Relaxed structures: P21/m TiS3(10-1) on P42/mnm ZnF2(110)

2 cells of TiS3(10-1) on 3 of ZnF2(110), with [010] along [1-10]; the film is strained by −1.6% and −2.7% in the plane and +1.7% along its normal. The learned potential PET-MAD placed the film on the substrate, for up to three pairs of terminations. DFT then relaxed up to 6 Å on each side of the interface, with the rest of the substrate held and the rest of the film rigid, and the same atoms of each slab alone.

The interface (72 F, 60 S, 20 Ti and 36 Zn atoms), relaxed in r2SCAN+rVV10:
188
Lattice="0 6.6227 0 -9.3961 0 0 0 0 56" pbc="T T F"
F -9.395 6.622 6.884
F -6.263 6.622 6.884
F -3.131 6.622 6.884
Zn -7.828 0.003 8.021
Zn -4.696 0.003 8.021
Zn -1.564 0.003 8.021
F -7.826 2.089 8.04
F -4.694 2.089 8.04
F -1.562 2.089 8.04
F -7.828 4.542 8.053
F -4.696 4.542 8.053
F -1.564 4.542 8.053
Zn -9.392 3.315 8.255
Zn -6.26 3.315 8.255
Zn -3.128 3.315 8.255
F -6.264 0.009 9.456
F -3.132 0.009 9.456
F 0 0.009 9.456
F -6.263 3.308 10.22
F -3.131 3.308 10.22
F 0.001 3.308 10.22
Zn -9.395 -0.001 11.453
Zn -6.263 -0.001 11.453
Zn -3.131 -0.001 11.453
F -7.828 1.308 11.5
F -4.696 1.308 11.5
F -1.564 1.308 11.5
Zn -7.829 3.31 11.534
Zn -4.697 3.31 11.534
Zn -1.565 3.31 11.534
F -7.828 5.313 11.497
F -4.696 5.313 11.497
F -1.564 5.313 11.497
F -6.264 3.311 12.799
F -3.132 3.311 12.799
F 0 3.311 12.799
F -6.264 0 13.499
F -3.132 0 13.499
F 0 0 13.499
Zn -7.83 0 14.805
Zn -4.698 0 14.805
Zn -1.566 0 14.805
F -7.83 2.005 14.805
F -4.698 2.005 14.805
F -1.566 2.005 14.805
Zn -6.264 3.311 14.805
Zn -3.132 3.311 14.805
Zn 0 3.311 14.805
F -7.83 4.617 14.805
F -4.698 4.617 14.805
F -1.566 4.617 14.805
F -6.264 0 16.111
F -3.132 0 16.111
F 0 0 16.111
F -6.264 3.311 16.81
F -3.132 3.311 16.81
F 0 3.311 16.81
Zn -6.264 0 18.116
Zn -3.132 0 18.116
Zn 0 0 18.116
F -7.83 1.306 18.116
F -4.698 1.306 18.116
F -1.566 1.306 18.116
Zn -7.83 3.311 18.116
Zn -4.698 3.311 18.116
Zn -1.566 3.311 18.116
F -7.83 5.317 18.116
F -4.698 5.317 18.116
F -1.566 5.317 18.116
F -6.264 3.311 19.422
F -3.132 3.311 19.422
F 0 3.311 19.422
F -6.264 0 20.122
F -3.132 0 20.122
F 0 0 20.122
Zn -7.83 0 21.398
Zn -4.698 0 21.403
Zn -1.564 0 21.387
F -7.833 1.998 21.413
F -4.686 2.001 21.43
F -1.575 2.004 21.431
Zn -6.262 3.312 21.45
Zn -0.001 3.312 21.429
F -7.833 4.625 21.413
F -4.686 4.623 21.43
F -1.575 4.62 21.431
Zn -3.135 3.312 21.468
F -6.272 0.001 22.712
F -3.112 0 22.708
F -0.007 0 22.723
F -6.267 3.312 23.423
F -0.009 3.312 23.41
F -3.122 3.313 23.503
Zn -9.387 0.002 24.69
Zn -6.252 0.001 24.688
Zn -3.135 0.001 24.673
F -4.685 1.253 24.746
F -4.684 5.372 24.745
Zn -7.84 3.313 24.785
Zn -1.556 3.313 24.822
F -7.826 1.233 24.858
F -1.568 1.233 24.891
Zn -4.677 3.313 24.923
F -7.826 5.393 24.859
F -1.568 5.393 24.891
F -6.295 3.313 25.941
F -0.002 3.313 25.945
F -3.072 3.314 26.107
S -4.73 1.617 27.922
S -4.729 5.012 27.921
S -1.441 1.633 28.092
S -1.44 4.993 28.092
S -7.405 0.002 28.3
S -7.429 3.314 28.333
Ti -3.181 3.314 28.607
Ti -3.213 0.002 28.782
Ti -6.463 1.662 29.866
Ti -6.463 4.969 29.866
S -8.272 0.007 30.149
S -1.985 1.688 30.063
S -1.986 4.941 30.064
S -8.242 3.318 30.202
S -4.824 3.315 30.595
S -4.843 0.004 30.664
S -6.655 1.659 32.535
S -6.655 4.968 32.535
S -3.244 1.667 32.921
S -9.395 3.272 32.939
S -3.244 4.978 32.921
S -9.395 6.584 32.939
Ti -5.022 0.004 33.259
Ti -5.022 3.315 33.259
Ti -8.411 1.634 34.474
Ti -8.411 4.946 34.474
S -4.04 1.677 34.793
S -0.796 3.283 34.811
S -4.04 4.989 34.793
S -0.796 6.594 34.811
S -6.794 3.303 35.212
S -6.794 6.614 35.212
S -8.619 1.645 37.162
S -8.619 4.956 37.162
S -5.224 1.667 37.562
S -1.979 3.272 37.58
S -5.224 4.978 37.562
S -1.979 6.584 37.58
Ti -7.002 0.004 37.9
Ti -7.002 3.315 37.9
Ti -0.995 1.634 39.116
Ti -0.995 4.946 39.116
S -6.019 1.677 39.434
S -6.019 4.989 39.434
S -2.776 3.283 39.453
S -2.776 6.594 39.453
S -8.774 3.303 39.854
S -8.774 6.614 39.854
S -1.202 1.645 41.804
S -1.202 4.956 41.804
S -7.204 1.667 42.204
S -3.958 3.272 42.222
S -7.204 4.978 42.204
S -3.958 6.584 42.222
Ti -8.982 0.004 42.542
Ti -8.982 3.315 42.542
Ti -2.975 1.634 43.757
Ti -2.975 4.946 43.757
S -7.999 1.677 44.076
S -4.755 3.283 44.094
S -7.999 4.989 44.076
S -4.755 6.594 44.094
S -1.358 3.303 44.495
S -1.358 6.614 44.495
S -3.167 1.639 46.374
S -3.167 4.95 46.374
S -9.18 1.639 46.871
S -6.05 3.296 46.896
S -9.18 4.95 46.871
S -6.05 6.607 46.896
Ti -1.571 3.295 47.182
Ti -1.571 6.606 47.182
Ti -4.812 1.637 48.23
Ti -4.812 4.948 48.23
S -0.62 1.64 48.733
S -0.62 4.951 48.733
S -6.536 3.289 48.897
S -6.536 6.6 48.897
S -3.335 3.292 49.103
S -3.335 6.604 49.103

The strained slab of P21/m TiS3(10-1) alone (60 S and 20 Ti atoms), relaxed in r2SCAN+rVV10:
80
Lattice="0 6.6227 0 -9.3961 0 0 0 0 34.56" pbc="T T F"
S -4.659 1.661 6.669
S -4.659 4.972 6.669
S -1.442 1.657 6.878
S -1.442 4.969 6.879
S -7.353 0.004 7.054
S -7.353 3.316 7.054
Ti -3.183 0.003 7.539
Ti -3.183 3.314 7.539
Ti -6.416 1.662 8.613
Ti -6.416 4.973 8.613
S -8.207 0.008 8.907
S -1.923 1.661 8.87
S -8.207 3.32 8.907
S -1.923 4.973 8.87
S -4.805 0.005 9.42
S -4.805 3.317 9.42
S -6.629 1.66 11.301
S -6.629 4.971 11.301
S -3.214 1.67 11.688
S -9.364 3.275 11.705
S -3.214 4.981 11.688
S -9.364 6.587 11.705
Ti -4.992 0.007 12.025
Ti -4.992 3.318 12.025
Ti -8.38 1.637 13.241
Ti -8.38 4.949 13.241
S -4.009 1.68 13.559
S -0.765 3.286 13.578
S -4.009 4.992 13.559
S -0.765 6.597 13.578
S -6.763 3.305 13.979
S -6.763 6.617 13.979
S -8.588 1.648 15.929
S -8.588 4.959 15.929
S -5.193 1.67 16.329
S -1.948 3.275 16.347
S -5.193 4.981 16.329
S -1.948 6.587 16.347
Ti -6.972 0.007 16.667
Ti -6.972 3.318 16.667
Ti -0.964 1.637 17.882
Ti -0.964 4.949 17.882
S -5.989 1.68 18.201
S -2.745 3.286 18.22
S -5.989 4.992 18.201
S -2.745 6.597 18.22
S -8.743 3.305 18.62
S -8.743 6.617 18.62
S -1.172 1.648 20.571
S -1.172 4.959 20.571
S -7.173 1.67 20.971
S -3.928 3.275 20.989
S -7.173 4.981 20.971
S -3.928 6.587 20.989
Ti -8.951 0.007 21.309
Ti -8.951 3.318 21.309
Ti -2.944 1.637 22.524
Ti -2.944 4.949 22.524
S -7.969 1.68 22.843
S -7.969 4.992 22.843
S -4.725 3.286 22.861
S -4.725 6.597 22.861
S -1.327 3.305 23.262
S -1.327 6.617 23.262
S -3.136 1.642 25.14
S -3.136 4.953 25.14
S -9.149 1.642 25.638
S -9.149 4.953 25.638
S -6.019 3.299 25.663
S -6.019 6.61 25.663
Ti -1.54 3.298 25.949
Ti -1.54 6.609 25.949
Ti -4.781 1.64 26.996
Ti -4.781 4.951 26.996
S -0.59 1.643 27.5
S -0.59 4.954 27.5
S -6.505 3.292 27.664
S -6.505 6.603 27.664
S -3.304 3.295 27.87
S -3.304 6.607 27.87
